Relaxed structures: Im-3m Na(110) on Pm-3m RuAl(110)

6 cells of Na(110) on 6 of RuAl(110), with [1-1-1] along [1-12]; the film is strained by +0.7% and +0.7% in the plane and −0.4% along its normal. The learned potential PET-MAD placed the film on the substrate, for up to three pairs of terminations. DFT then relaxed up to 6 Å on each side of the interface, with the rest of the substrate held and the rest of the film rigid, and the same atoms of each slab alone.

The interface (Al36Na24Ru36), relaxed in r2SCAN+rVV10:
96
Lattice="5.9573 4.2124 0 -5.9573 8.4249 0 0 0 35.84" pbc="T T F"
Ru 0.003 2.103 6.924
Ru -2.975 6.316 6.924
Ru 0.003 6.316 6.924
Ru 2.982 6.316 6.924
Ru -2.975 10.528 6.924
Ru 0.003 10.528 6.924
Al -1.486 4.21 6.957
Al 1.492 4.21 6.957
Al 4.471 4.21 6.957
Al -4.465 8.422 6.957
Al -1.486 8.422 6.957
Al 1.493 8.422 6.957
Al 1.491 2.102 8.996
Ru 0.002 4.208 9.03
Ru 2.981 4.208 9.03
Al -1.487 6.315 8.996
Al 1.491 6.315 8.996
Al 4.47 6.315 8.996
Ru -2.977 8.421 9.03
Ru 0.002 8.421 9.03
Ru 2.98 8.421 9.03
Al -1.487 10.527 8.996
Al 1.491 10.527 8.996
Ru 0.002 12.633 9.03
Ru 0.001 2.105 11.099
Al -1.488 4.211 11.115
Al 1.491 4.211 11.115
Al 4.469 4.211 11.115
Ru -2.977 6.317 11.099
Ru 0.002 6.317 11.099
Ru 2.98 6.317 11.099
Al -4.467 8.423 11.115
Al -1.488 8.423 11.115
Al 1.491 8.423 11.115
Ru -2.977 10.53 11.099
Ru 0.002 10.53 11.099
Al 1.487 2.103 13.201
Ru 0.002 4.211 13.213
Ru 2.982 4.21 13.222
Al -4.468 6.319 13.199
Al -1.484 6.319 13.201
Al 1.494 6.318 13.203
Al 4.466 6.317 13.202
Ru -5.956 8.424 13.226
Ru -2.977 8.424 13.23
Ru 0.001 8.423 13.225
Ru 2.978 8.425 13.221
Al -1.486 10.529 13.199
Ru -0.008 2.1 15.294
Al -1.474 4.213 15.3
Al 1.476 4.209 15.302
Al 4.475 4.209 15.332
Ru -2.975 6.32 15.284
Ru 0.01 6.321 15.295
Ru 2.98 6.317 15.304
Al -4.474 8.421 15.343
Al -1.48 8.426 15.343
Al 1.485 8.425 15.329
Ru -2.979 10.527 15.284
Ru 0.002 10.53 15.292
Al 1.493 2.074 17.341
Al -1.493 6.351 17.345
Ru -2.919 4.221 17.38
Ru -0.002 4.213 17.435
Ru 2.921 4.201 17.384
Al 1.496 6.338 17.399
Al 4.465 6.295 17.4
Ru -2.976 8.426 17.447
Al -1.494 10.55 17.354
Al 1.498 10.512 17.356
Ru 5.945 4.207 17.471
Ru 0.019 8.427 17.468
Na -0.404 5.86 20.046
Na -4.496 7.643 20.048
Na -1.396 9.231 20.05
Na 0.451 2.592 20.05
Na 3.746 4.44 20.054
Na 2.281 8.192 20.062
Na -1.481 3.198 23.072
Na 1.544 5.27 23.065
Na -2.461 6.689 23.059
Na 0.509 8.786 23.136
Na -3.424 10.209 23.059
Na -0.437 12.322 23.133
Na 0.534 2.484 26.001
Na 3.513 4.59 26.001
Na -0.459 5.994 26.001
Na -4.431 7.399 26.001
Na 2.52 8.101 26.001
Na -1.452 9.505 26.001
Na 2.52 1.786 28.944
Na -1.452 3.19 28.944
Na 5.498 3.892 28.944
Na 1.527 5.296 28.944
Na -2.445 6.7 28.944
Na 0.534 8.807 28.944

The strained slab of Im-3m Na(110) alone (Na24), relaxed in r2SCAN+rVV10:
24
Lattice="5.9573 4.2124 0 -5.9573 8.4249 0 0 0 22.4" pbc="T T F"
Na 0.527 2.499 6.826
Na 3.514 4.581 6.819
Na -0.471 5.961 6.835
Na -4.464 7.398 6.835
Na 2.511 8.08 6.823
Na -1.418 9.481 6.841
Na -1.464 3.176 9.698
Na 1.522 5.273 9.696
Na -2.455 6.685 9.687
Na 0.536 8.789 9.719
Na -3.438 10.196 9.686
Na -0.469 12.299 9.719
Na 0.536 2.484 12.638
Na 3.515 4.59 12.638
Na -0.456 5.994 12.638
Na -4.428 7.399 12.638
Na 2.522 8.101 12.638
Na -1.449 9.505 12.638
Na 2.522 1.786 15.581
Na -1.449 3.19 15.581
Na 5.501 3.892 15.581
Na 1.53 5.296 15.581
Na -2.442 6.7 15.581
Na 0.537 8.807 15.581
